Relaxed crystal structures

SrHgIn3 (I4mm), relaxed in r2SCAN:
{"group": "I4mm", "cell": {"a": 4.703, "c": 12.613}, "sites": [["Sr", "2a", 0, 0, 0], ["Hg", "2a", 0, 0, 0.3983], ["In", "2a", 0, 0, 0.6169], ["In", "4b", 0, 0.5, 0.2593]]}

SrPtGe3 (I4mm), relaxed in r2SCAN:
{"group": "I4mm", "cell": {"a": 4.504, "c": 10.152}, "sites": [["Sr", "2a", 0, 0, 0], ["Pt", "2a", 0, 0, 0.6467], ["Ge", "2a", 0, 0, 0.4027], ["Ge", "4b", 0, 0.5, 0.2561]]}

SrAuSi3 (I4mm), relaxed in r2SCAN:
{"group": "I4mm", "cell": {"a": 4.42, "c": 9.934}, "sites": [["Sr", "2a", 0, 0, 0], ["Au", "2a", 0, 0, 0.6343], ["Si", "2a", 0, 0, 0.3804], ["Si", "4b", 0, 0.5, 0.2568]]}

SrPt2GeSi (I4mm), relaxed in r2SCAN:
{"group": "I4mm", "cell": {"a": 4.351, "c": 10.17}, "sites": [["Sr", "2a", 0, 0, 0], ["Si", "2a", 0, 0, 0.6367], ["Ge", "2a", 0, 0, 0.3757], ["Pt", "4b", 0, 0.5, 0.2454]]}

SrPd2GaGe (I4mm), relaxed in r2SCAN:
{"group": "I4mm", "cell": {"a": 4.453, "c": 10.117}, "sites": [["Sr", "2a", 0, 0, 0], ["Ga", "2a", 0, 0, 0.6337], ["Ge", "2a", 0, 0, 0.3683], ["Pd", "4b", 0, 0.5, 0.2527]]}

SrPd2GaAl (I4mm), relaxed in r2SCAN:
{"group": "I4mm", "cell": {"a": 4.503, "c": 10.016}, "sites": [["Sr", "2a", 0, 0, 0], ["Ga", "2a", 0, 0, 0.6342], ["Al", "2a", 0, 0, 0.3593], ["Pd", "4b", 0, 0.5, 0.2504]]}

SrNiSn3 (I4mm), relaxed in r2SCAN:
{"group": "I4mm", "cell": {"a": 4.741, "c": 10.917}, "sites": [["Sr", "2a", 0, 0, 0], ["Ni", "2a", 0, 0, 0.6595], ["Sn", "2a", 0, 0, 0.4313], ["Sn", "4b", 0, 0.5, 0.2503]]}

SrPd2AlGe (I4mm), relaxed in r2SCAN:
{"group": "I4mm", "cell": {"a": 4.453, "c": 10.134}, "sites": [["Sr", "2a", 0, 0, 0], ["Ge", "2a", 0, 0, 0.6285], ["Al", "2a", 0, 0, 0.3613], ["Pd", "4b", 0, 0.5, 0.2471]]}

SrPd2Ga2 (I4/mmm), relaxed in r2SCAN:
{"group": "I4/mmm", "cell": {"a": 4.435, "c": 10.245}, "sites": [["Sr", "2a", 0, 0, 0], ["Pd", "4d", 0, 0.5, 0.25], ["Ga", "4e", 0, 0, 0.3674]]}

SrPd2ZnGa (I4mm), relaxed in r2SCAN:
{"group": "I4mm", "cell": {"a": 4.519, "c": 9.763}, "sites": [["Sr", "2a", 0, 0, 0], ["Ga", "2a", 0, 0, 0.6357], ["Zn", "2a", 0, 0, 0.3673], ["Pd", "4b", 0, 0.5, 0.2473]]}

SrPt2ZnGa (I4mm), relaxed in r2SCAN:
{"group": "I4mm", "cell": {"a": 4.527, "c": 9.681}, "sites": [["Sr", "2a", 0, 0, 0], ["Ga", "2a", 0, 0, 0.636], ["Zn", "2a", 0, 0, 0.3679], ["Pt", "4b", 0, 0.5, 0.2477]]}

SrPtSi3 (I4mm), relaxed in r2SCAN:
{"group": "I4mm", "cell": {"a": 4.324, "c": 9.892}, "sites": [["Sr", "2a", 0, 0, 0], ["Pt", "2a", 0, 0, 0.6445], ["Si", "2a", 0, 0, 0.3968], ["Si", "4b", 0, 0.5, 0.2572]]}
